Relaxed structures from a DFT study of Rh(C2H4)2Cp adsorbed on Rh(111) precovered with 1.3 (Cp) per nm²

They can include metastable forms and reference structures, such as a clean host or a free molecule. Learned potentials proposed many of the starting structures, and made any amorphous part.

A slab (C19H23Rh101), relaxed in rev-vdW-DF2 with the first 50 atoms held:
143
Lattice="13.4753 0 0 -6.7377 11.67 0 0 0 30" pbc="T T F"
Rh 0 1.556 6
Rh 2.695 1.556 6
Rh 5.39 1.556 6
Rh 8.085 1.556 6
Rh 10.78 1.556 6
Rh -1.347 3.89 6
Rh 1.348 3.89 6
Rh 4.043 3.89 6
Rh 6.738 3.89 6
Rh 9.433 3.89 6
Rh -2.695 6.224 6
Rh 0 6.224 6
Rh 2.695 6.224 6
Rh 5.39 6.224 6
Rh 8.085 6.224 6
Rh -4.043 8.558 6
Rh -1.347 8.558 6
Rh 1.348 8.558 6
Rh 4.043 8.558 6
Rh 6.738 8.558 6
Rh -5.39 10.892 6
Rh -2.695 10.892 6
Rh 0 10.892 6
Rh 2.695 10.892 6
Rh 5.39 10.892 6
Rh 1.348 0.778 8.2
Rh 4.043 0.778 8.2
Rh 6.738 0.778 8.2
Rh 9.433 0.778 8.2
Rh 12.128 0.778 8.2
Rh 0 3.112 8.2
Rh 2.695 3.112 8.2
Rh 5.39 3.112 8.2
Rh 8.085 3.112 8.2
Rh 10.78 3.112 8.2
Rh -1.347 5.446 8.2
Rh 1.348 5.446 8.2
Rh 4.043 5.446 8.2
Rh 6.738 5.446 8.2
Rh 9.433 5.446 8.2
Rh -2.695 7.78 8.2
Rh 0 7.78 8.2
Rh 2.695 7.78 8.2
Rh 5.39 7.78 8.2
Rh 8.085 7.78 8.2
Rh -4.043 10.114 8.2
Rh -1.347 10.114 8.2
Rh 1.348 10.114 8.2
Rh 4.043 10.114 8.2
Rh 6.738 10.114 8.2
Rh -1.341 2.332 10.349
Rh 6.734 2.335 10.345
Rh -4.043 7.007 10.347
Rh 5.403 0 10.373
Rh 1.355 2.335 10.375
Rh 4.033 2.342 10.373
Rh 9.436 2.33 10.352
Rh -2.686 4.672 10.355
Rh 0.02 4.662 10.38
Rh 2.697 4.665 10.38
Rh 5.372 4.672 10.384
Rh 8.08 4.672 10.352
Rh -1.342 7.012 10.369
Rh 1.351 7.01 10.359
Rh 4.039 7.011 10.366
Rh 6.733 7.015 10.375
Rh -2.689 9.338 10.362
Rh 0.001 9.345 10.379
Rh 2.696 9.332 10.38
Rh 5.391 9.335 10.374
Rh 8.074 9.336 10.375
Rh -4.044 11.669 10.373
Rh 1.35 11.664 10.373
Rh 4.053 11.655 10.377
Rh 6.727 11.666 10.374
Rh -0.03 1.564 12.517
Rh 5.414 1.573 12.501
Rh 8.095 1.59 12.518
Rh 10.779 1.583 12.523
Rh -1.366 3.89 12.521
Rh 6.758 3.895 12.521
Rh 9.433 3.894 12.528
Rh -2.71 6.21 12.523
Rh -0.017 6.206 12.502
Rh 5.407 6.208 12.507
Rh 8.103 6.215 12.519
Rh 2.689 6.254 12.515
Rh -4.039 8.535 12.51
Rh -5.368 10.907 12.507
Rh -2.713 10.893 12.506
Rh 2.699 10.93 12.497
Rh 2.696 1.544 12.599
Rh -1.368 8.522 12.631
Rh 1.324 8.541 12.602
Rh 4.039 8.552 12.602
Rh 1.323 3.896 12.707
Rh 4.066 3.906 12.706
Rh 6.755 8.545 12.695
Rh 0.004 10.929 12.659
Rh 5.389 10.915 12.711
C 2.702 2.125 14.639
C 4.536 8.849 14.641
C 0.694 8.868 14.646
C 1.516 3.006 14.705
C 3.876 3.022 14.703
C 1.947 4.376 14.734
C 3.425 4.386 14.731
C 5.888 8.251 14.697
C -0.756 8.531 14.726
C 6.869 9.301 14.729
C 4.74 10.315 14.708
C 6.151 10.592 14.732
C 0.772 10.344 14.785
C -0.577 10.902 14.84
H 1.692 10.91 14.934
H 5.914 0.268 15.067
H 0.548 2.664 15.075
H 4.848 2.695 15.076
H 1.357 5.197 15.145
H 4.003 5.215 15.143
H 6.069 7.239 15.064
H -1.085 7.562 15.112
H 1.441 8.218 15.12
H 7.878 9.191 15.13
C -1.47 9.771 15.065
H 3.989 11 15.104
H 6.592 11.504 15.14
H 2.709 1.175 15.188
H 3.722 8.383 15.211
H -2.552 9.848 15.178
Rh -0.172 9.822 16.808
H 2.477 9.371 17.215
H -2.731 10.318 17.547
H 8.343 0.03 17.554
C 1.668 9.556 17.929
H -1.755 8.071 18.109
C -1.798 10.25 18.113
C 1.172 10.859 18.103
C -1.251 8.987 18.431
H 1.566 8.807 18.716
H -1.588 11.118 18.743
H 0.679 11.135 19.039
H -0.631 8.872 19.325

A slab (C19H23Rh101), relaxed in rev-vdW-DF2 with the first 50 atoms held:
143
Lattice="13.4753 0 0 -6.7377 11.67 0 0 0 30" pbc="T T F"
Rh 0 1.556 6
Rh 2.695 1.556 6
Rh 5.39 1.556 6
Rh 8.085 1.556 6
Rh 10.78 1.556 6
Rh -1.347 3.89 6
Rh 1.348 3.89 6
Rh 4.043 3.89 6
Rh 6.738 3.89 6
Rh 9.433 3.89 6
Rh -2.695 6.224 6
Rh 0 6.224 6
Rh 2.695 6.224 6
Rh 5.39 6.224 6
Rh 8.085 6.224 6
Rh -4.043 8.558 6
Rh -1.347 8.558 6
Rh 1.348 8.558 6
Rh 4.043 8.558 6
Rh 6.738 8.558 6
Rh -5.39 10.892 6
Rh -2.695 10.892 6
Rh 0 10.892 6
Rh 2.695 10.892 6
Rh 5.39 10.892 6
Rh 1.348 0.778 8.2
Rh 4.043 0.778 8.2
Rh 6.738 0.778 8.2
Rh 9.433 0.778 8.2
Rh 12.128 0.778 8.2
Rh 0 3.112 8.2
Rh 2.695 3.112 8.2
Rh 5.39 3.112 8.2
Rh 8.085 3.112 8.2
Rh 10.78 3.112 8.2
Rh -1.347 5.446 8.2
Rh 1.348 5.446 8.2
Rh 4.043 5.446 8.2
Rh 6.738 5.446 8.2
Rh 9.433 5.446 8.2
Rh -2.695 7.78 8.2
Rh 0 7.78 8.2
Rh 2.695 7.78 8.2
Rh 5.39 7.78 8.2
Rh 8.085 7.78 8.2
Rh -4.043 10.114 8.2
Rh -1.347 10.114 8.2
Rh 1.348 10.114 8.2
Rh 4.043 10.114 8.2
Rh 6.738 10.114 8.2
Rh 2.7 0.002 10.366
Rh 10.789 0 10.372
Rh 1.341 2.343 10.378
Rh 4.038 2.346 10.37
Rh 6.736 2.329 10.353
Rh 9.448 2.327 10.372
Rh 12.12 2.33 10.364
Rh -2.691 4.677 10.355
Rh 0.013 4.659 10.375
Rh 2.695 4.665 10.373
Rh 5.375 4.66 10.375
Rh 8.085 4.669 10.355
Rh -4.041 7.019 10.373
Rh -1.342 7.012 10.38
Rh 1.353 6.995 10.361
Rh 4.034 6.998 10.364
Rh 6.73 7 10.354
Rh -5.378 9.328 10.369
Rh -2.693 9.334 10.374
Rh -0.012 9.325 10.378
Rh 2.694 9.339 10.358
Rh 5.395 9.348 10.379
Rh -1.358 11.665 10.366
Rh 1.348 11.659 10.363
Rh 6.737 11.663 10.374
Rh 2.694 1.532 12.506
Rh 0.006 1.564 12.497
Rh 5.403 1.558 12.517
Rh 8.055 1.573 12.506
Rh -1.365 3.901 12.515
Rh 6.751 3.884 12.521
Rh 9.428 3.904 12.523
Rh -2.705 6.191 12.509
Rh -0.012 6.228 12.507
Rh 5.417 6.234 12.513
Rh 8.07 6.21 12.523
Rh 1.351 8.548 12.518
Rh 4.039 8.531 12.51
Rh 6.737 8.538 12.518
Rh -5.401 10.89 12.501
Rh 0.013 10.907 12.51
Rh 2.696 6.239 12.605
Rh -2.697 10.911 12.611
Rh 2.67 10.876 12.554
Rh 10.764 1.568 12.681
Rh 1.329 3.884 12.707
Rh 4.062 3.889 12.694
Rh -4.061 8.547 12.7
Rh -1.335 8.556 12.701
Rh 5.39 10.877 12.688
C 2.698 5.664 14.641
C -2.705 10.327 14.643
C 1.967 3.405 14.733
C 3.444 3.41 14.73
C 1.52 4.772 14.704
C 3.881 4.779 14.698
C -3.436 8.067 14.732
C -1.959 8.072 14.732
C -3.882 9.433 14.703
C -1.522 9.441 14.702
C 12.288 0.034 14.781
C 10.115 1 14.757
C 11.541 1.308 14.789
C 4.589 10.607 14.752
C 3.251 11.208 14.865
H 9.315 1.692 15.018
H 4.804 9.576 15.032
H 2.317 10.656 15.004
H 11.978 2.266 15.068
H 1.391 2.573 15.143
H 4.034 2.583 15.128
H 0.553 5.109 15.081
H 4.851 5.121 15.064
H -4.017 7.233 15.128
H -1.375 7.243 15.134
H -4.851 9.765 15.08
H -0.556 9.784 15.075
H 6.598 11.622 15.068
H 2.697 6.613 15.191
H -2.706 11.272 15.2
Rh 10.934 0.118 16.765
H 1.579 11.425 17.249
H 0.017 0.533 17.508
H 3.125 9.464 17.578
H 11.858 2.413 17.84
C 2.439 11.508 17.921
C 12.589 0.379 18.105
C 3.313 10.408 18.099
C 11.671 1.431 18.283
H 9.056 0.582 18.711
H 5.921 11.241 18.837
H 3.869 10.302 19.034
H 11.023 1.446 19.162

A slab (C19H23Rh101), relaxed in rev-vdW-DF2 with the first 50 atoms held:
143
Lattice="13.4753 0 0 -6.7377 11.67 0 0 0 30" pbc="T T F"
Rh 0 1.556 6
Rh 2.695 1.556 6
Rh 5.39 1.556 6
Rh 8.085 1.556 6
Rh 10.78 1.556 6
Rh -1.347 3.89 6
Rh 1.348 3.89 6
Rh 4.043 3.89 6
Rh 6.738 3.89 6
Rh 9.433 3.89 6
Rh -2.695 6.224 6
Rh 0 6.224 6
Rh 2.695 6.224 6
Rh 5.39 6.224 6
Rh 8.085 6.224 6
Rh -4.043 8.558 6
Rh -1.347 8.558 6
Rh 1.348 8.558 6
Rh 4.043 8.558 6
Rh 6.738 8.558 6
Rh -5.39 10.892 6
Rh -2.695 10.892 6
Rh 0 10.892 6
Rh 2.695 10.892 6
Rh 5.39 10.892 6
Rh 1.348 0.778 8.2
Rh 4.043 0.778 8.2
Rh 6.738 0.778 8.2
Rh 9.433 0.778 8.2
Rh 12.128 0.778 8.2
Rh 0 3.112 8.2
Rh 2.695 3.112 8.2
Rh 5.39 3.112 8.2
Rh 8.085 3.112 8.2
Rh 10.78 3.112 8.2
Rh -1.347 5.446 8.2
Rh 1.348 5.446 8.2
Rh 4.043 5.446 8.2
Rh 6.738 5.446 8.2
Rh 9.433 5.446 8.2
Rh -2.695 7.78 8.2
Rh 0 7.78 8.2
Rh 2.695 7.78 8.2
Rh 5.39 7.78 8.2
Rh 8.085 7.78 8.2
Rh -4.043 10.114 8.2
Rh -1.347 10.114 8.2
Rh 1.348 10.114 8.2
Rh 4.043 10.114 8.2
Rh 6.738 10.114 8.2
Rh 1.346 2.337 10.347
Rh 0.001 0.002 10.353
Rh 5.398 0.006 10.366
Rh 8.077 0.005 10.371
Rh 10.772 0.006 10.364
Rh 6.737 2.349 10.361
Rh -1.351 2.352 10.374
Rh 4.042 2.352 10.374
Rh 9.431 2.353 10.37
Rh -2.694 4.669 10.378
Rh -0.01 4.666 10.374
Rh 2.704 4.664 10.369
Rh 5.391 4.669 10.377
Rh 8.09 4.658 10.395
Rh -1.354 7.007 10.382
Rh 1.345 7.002 10.37
Rh 4.056 6.991 10.37
Rh 6.732 6.987 10.383
Rh 9.437 6.987 10.368
Rh -5.385 9.325 10.359
Rh -2.681 9.326 10.366
Rh 0 9.342 10.374
Rh 2.687 9.328 10.363
Rh 5.39 9.33 10.351
Rh -4.032 11.666 10.359
Rh 0.013 1.536 12.516
Rh 2.674 1.538 12.522
Rh 5.372 1.54 12.502
Rh 10.783 1.519 12.509
Rh 8.082 1.563 12.509
Rh 1.344 3.857 12.512
Rh 0.028 6.209 12.501
Rh 2.681 6.233 12.503
Rh 8.085 6.259 12.505
Rh -4.047 8.564 12.522
Rh 4.058 8.574 12.512
Rh 6.739 8.581 12.53
Rh -5.395 10.889 12.529
Rh -2.725 10.895 12.518
Rh 2.72 10.894 12.523
Rh 5.398 10.891 12.525
Rh 6.725 3.873 12.604
Rh -2.702 6.234 12.612
Rh 1.355 8.539 12.61
Rh -1.335 8.551 12.622
Rh 0.007 10.931 12.59
Rh -1.324 3.877 12.696
Rh 4.013 3.871 12.698
Rh 9.427 3.876 12.7
Rh 5.389 6.243 12.703
C 6.196 4.153 14.642
C -2.696 5.634 14.642
C -1.906 3.393 14.729
C 10.093 3.361 14.727
C 4.83 3.589 14.7
C 3.876 4.664 14.725
C 9.622 4.718 14.7
C -1.495 4.771 14.699
C 6.028 5.625 14.702
C 4.624 5.937 14.727
C 0.81 8.627 14.709
C -0.683 8.675 14.696
C 0.143 10.902 14.886
C 1.264 9.99 15.04
C -1.049 10.075 14.958
H -2.074 10.447 15.028
H 6.911 0.304 15.084
H 9.53 2.514 15.122
H -1.304 2.573 15.123
H 4.628 2.585 15.077
H 2.861 4.579 15.116
H 8.663 5.042 15.101
H -0.53 5.128 15.066
H 6.798 6.296 15.085
H 4.208 6.862 15.128
H 1.329 7.751 15.112
H -1.265 7.857 15.127
H 2.311 10.295 15.111
H 6.993 3.666 15.217
H -2.741 6.562 15.223
Rh 0.08 9.754 16.851
H 2.538 8.758 17.402
H -2.413 10.64 17.453
H 2.146 11.203 17.792
H -1.881 8.239 17.959
C 1.731 9.084 18.065
C -1.561 10.387 18.088
C 1.502 10.458 18.268
C -1.266 9.043 18.374
H 1.424 8.349 18.812
H -1.246 11.18 18.769
H 1.009 10.8 19.182
H -0.733 8.783 19.292

A slab (C19H23Rh101), relaxed in rev-vdW-DF2 with the first 50 atoms held:
143
Lattice="13.4753 0 0 -6.7377 11.67 0 0 0 30" pbc="T T F"
Rh 0 1.556 6
Rh 2.695 1.556 6
Rh 5.39 1.556 6
Rh 8.085 1.556 6
Rh 10.78 1.556 6
Rh -1.347 3.89 6
Rh 1.348 3.89 6
Rh 4.043 3.89 6
Rh 6.738 3.89 6
Rh 9.433 3.89 6
Rh -2.695 6.224 6
Rh 0 6.224 6
Rh 2.695 6.224 6
Rh 5.39 6.224 6
Rh 8.085 6.224 6
Rh -4.043 8.558 6
Rh -1.347 8.558 6
Rh 1.348 8.558 6
Rh 4.043 8.558 6
Rh 6.738 8.558 6
Rh -5.39 10.892 6
Rh -2.695 10.892 6
Rh 0 10.892 6
Rh 2.695 10.892 6
Rh 5.39 10.892 6
Rh 1.348 0.778 8.2
Rh 4.043 0.778 8.2
Rh 6.738 0.778 8.2
Rh 9.433 0.778 8.2
Rh 12.128 0.778 8.2
Rh 0 3.112 8.2
Rh 2.695 3.112 8.2
Rh 5.39 3.112 8.2
Rh 8.085 3.112 8.2
Rh 10.78 3.112 8.2
Rh -1.347 5.446 8.2
Rh 1.348 5.446 8.2
Rh 4.043 5.446 8.2
Rh 6.738 5.446 8.2
Rh 9.433 5.446 8.2
Rh -2.695 7.78 8.2
Rh 0 7.78 8.2
Rh 2.695 7.78 8.2
Rh 5.39 7.78 8.2
Rh 8.085 7.78 8.2
Rh -4.043 10.114 8.2
Rh -1.347 10.114 8.2
Rh 1.348 10.114 8.2
Rh 4.043 10.114 8.2
Rh 6.738 10.114 8.2
Rh 2.688 0.006 10.369
Rh 5.39 0.017 10.375
Rh 8.095 -0.001 10.357
Rh -1.345 2.343 10.366
Rh 1.356 2.329 10.365
Rh 4.044 2.334 10.374
Rh 6.725 2.331 10.37
Rh 9.433 2.343 10.367
Rh -2.694 4.674 10.374
Rh -0.001 4.659 10.371
Rh 2.712 4.662 10.377
Rh 5.379 4.67 10.381
Rh 8.085 4.662 10.368
Rh -4.039 7 10.361
Rh -1.355 6.997 10.366
Rh 1.346 6.993 10.358
Rh 4.046 7.014 10.372
Rh 6.739 7.007 10.381
Rh -2.698 9.345 10.353
Rh 0.004 9.337 10.353
Rh 2.712 9.325 10.373
Rh 5.394 9.331 10.374
Rh 8.071 9.329 10.377
Rh 4.054 11.664 10.364
Rh 6.732 11.665 10.366
Rh 8.089 1.536 12.518
Rh 10.777 1.528 12.507
Rh 0.003 1.552 12.52
Rh 1.331 3.896 12.509
Rh 6.759 3.894 12.505
Rh 0.019 6.235 12.52
Rh 2.68 6.229 12.521
Rh 5.387 6.21 12.509
Rh 8.084 6.223 12.513
Rh 1.334 8.549 12.524
Rh -4.034 8.566 12.514
Rh -1.336 8.574 12.519
Rh -5.371 10.901 12.514
Rh -2.689 10.858 12.513
Rh 0.01 10.881 12.52
Rh 2.668 10.896 12.51
Rh 2.68 1.543 12.607
Rh -1.349 3.861 12.619
Rh 9.434 3.858 12.623
Rh -2.688 6.258 12.585
Rh 5.391 10.906 12.604
Rh 5.401 1.537 12.697
Rh 4.037 3.903 12.709
Rh 4.023 8.556 12.699
Rh 6.755 8.553 12.708
C 3.181 1.824 14.643
C 5.391 10.342 14.642
C 4.541 1.246 14.701
C 5.504 2.313 14.734
C 3.36 3.29 14.707
C 4.765 3.592 14.737
C -1.938 3.897 14.717
C 10.047 3.917 14.711
C 4.636 8.092 14.736
C 6.113 8.082 14.739
C 6.566 9.446 14.707
C 4.205 9.463 14.7
C -2.649 6.162 14.879
C -1.507 5.271 15.005
C 9.656 5.307 14.998
H 4.733 0.236 15.067
H 6.515 2.219 15.132
H -1.389 3.033 15.104
H 9.476 3.071 15.106
H 2.58 3.957 15.08
H 5.193 4.51 15.145
H -0.467 5.596 15.077
H 8.624 5.66 15.06
H -2.631 7.233 15.083
H 4.043 7.27 15.14
H 3.236 9.811 15.063
H 7.536 9.78 15.081
H 2.36 1.347 15.19
H 6.687 7.251 15.151
H 5.396 11.293 15.187
Rh -2.696 5.02 16.852
H 8.268 4.122 17.338
H -0.195 5.826 17.519
H 8.75 6.555 17.729
H -0.82 3.441 18.005
C 9.066 4.42 18.025
C -1.072 5.598 18.129
C 9.347 5.784 18.228
C -1.421 4.264 18.405
H 9.322 3.678 18.782
H -1.376 6.4 18.806
H 9.826 6.112 19.154
H -1.983 4.02 19.31

A slab (C19H23Rh101), relaxed in rev-vdW-DF2 with the first 50 atoms held:
143
Lattice="13.4753 0 0 -6.7377 11.67 0 0 0 30" pbc="T T F"
Rh 0 1.556 6
Rh 2.695 1.556 6
Rh 5.39 1.556 6
Rh 8.085 1.556 6
Rh 10.78 1.556 6
Rh -1.347 3.89 6
Rh 1.348 3.89 6
Rh 4.043 3.89 6
Rh 6.738 3.89 6
Rh 9.433 3.89 6
Rh -2.695 6.224 6
Rh 0 6.224 6
Rh 2.695 6.224 6
Rh 5.39 6.224 6
Rh 8.085 6.224 6
Rh -4.043 8.558 6
Rh -1.347 8.558 6
Rh 1.348 8.558 6
Rh 4.043 8.558 6
Rh 6.738 8.558 6
Rh -5.39 10.892 6
Rh -2.695 10.892 6
Rh 0 10.892 6
Rh 2.695 10.892 6
Rh 5.39 10.892 6
Rh 1.348 0.778 8.2
Rh 4.043 0.778 8.2
Rh 6.738 0.778 8.2
Rh 9.433 0.778 8.2
Rh 12.128 0.778 8.2
Rh 0 3.112 8.2
Rh 2.695 3.112 8.2
Rh 5.39 3.112 8.2
Rh 8.085 3.112 8.2
Rh 10.78 3.112 8.2
Rh -1.347 5.446 8.2
Rh 1.348 5.446 8.2
Rh 4.043 5.446 8.2
Rh 6.738 5.446 8.2
Rh 9.433 5.446 8.2
Rh -2.695 7.78 8.2
Rh 0 7.78 8.2
Rh 2.695 7.78 8.2
Rh 5.39 7.78 8.2
Rh 8.085 7.78 8.2
Rh -4.043 10.114 8.2
Rh -1.347 10.114 8.2
Rh 1.348 10.114 8.2
Rh 4.043 10.114 8.2
Rh 6.738 10.114 8.2
Rh 0.013 0 10.357
Rh 2.705 0.003 10.371
Rh -1.345 2.337 10.352
Rh 4.038 2.345 10.375
Rh 6.73 2.332 10.355
Rh 9.433 2.333 10.354
Rh 1.352 2.35 10.38
Rh -2.69 4.681 10.36
Rh 0.014 4.665 10.378
Rh 2.696 4.667 10.376
Rh 5.375 4.66 10.38
Rh 8.083 4.672 10.354
Rh -4.04 7.018 10.374
Rh -1.341 7.012 10.382
Rh 1.352 6.995 10.365
Rh 4.034 6.992 10.367
Rh 6.731 6.997 10.357
Rh -5.375 9.327 10.374
Rh -2.693 9.334 10.376
Rh -0.014 9.324 10.382
Rh 2.691 9.329 10.355
Rh 5.393 9.33 10.356
Rh -1.358 11.665 10.371
Rh 1.337 11.663 10.359
Rh 4.043 11.667 10.353
Rh -0.022 1.542 12.52
Rh 2.692 1.53 12.512
Rh 10.776 1.546 12.53
Rh 5.41 1.556 12.522
Rh 8.092 1.556 12.525
Rh -1.361 3.873 12.526
Rh 6.757 3.88 12.526
Rh 9.427 3.883 12.522
Rh -2.704 6.189 12.51
Rh -0.011 6.229 12.509
Rh 5.419 6.24 12.516
Rh 8.074 6.209 12.525
Rh 1.365 8.563 12.524
Rh 4.045 8.572 12.529
Rh 6.723 8.552 12.524
Rh -5.422 10.9 12.513
Rh 0.032 10.91 12.519
Rh 2.701 10.894 12.524
Rh 5.383 10.887 12.518
Rh 2.703 6.246 12.601
Rh -2.694 10.909 12.611
Rh 1.332 3.882 12.704
Rh 4.063 3.888 12.697
Rh -4.065 8.55 12.698
Rh -1.332 8.556 12.699
C 2.718 5.691 14.641
C -2.7 10.326 14.646
C 1.954 3.445 14.739
C 3.432 3.428 14.737
C 1.528 4.818 14.703
C 3.889 4.79 14.701
C -3.443 8.073 14.733
C -1.966 8.07 14.733
C -3.883 9.441 14.706
C -1.521 9.436 14.705
H -1.189 3.48 14.862
H 0.308 0.559 15.104
H 4.01 2.595 15.14
H 4.862 5.12 15.068
H 0.563 5.166 15.075
H -4.028 7.243 15.132
H -1.388 7.236 15.136
H -4.851 9.78 15.08
H -0.552 9.775 15.076
H 9.165 2.215 15.178
H 1.361 2.629 15.155
H 2.73 6.645 15.18
H 4.838 10.713 15.247
H -2.697 11.273 15.199
H 10.553 3.89 15.323
C -1.943 3.539 15.668
H 9.103 0.538 15.914
C 13.197 0.381 16.008
C 9.381 1.588 16.049
C 5.296 11.251 16.079
Rh 11.413 1.688 16.696
C -1.55 3.737 17.015
C -0.038 0.927 17.315
H -0.489 3.812 17.269
C 9.453 2.148 17.35
C 4.819 11.287 17.441
H 9.297 3.222 17.48
H 0.787 1.584 17.584
H -2.216 4.246 17.715
H 3.949 10.754 17.819
C 12.459 0.407 18.219
H 9.191 1.549 18.227
H 12.402 0.591 19.288
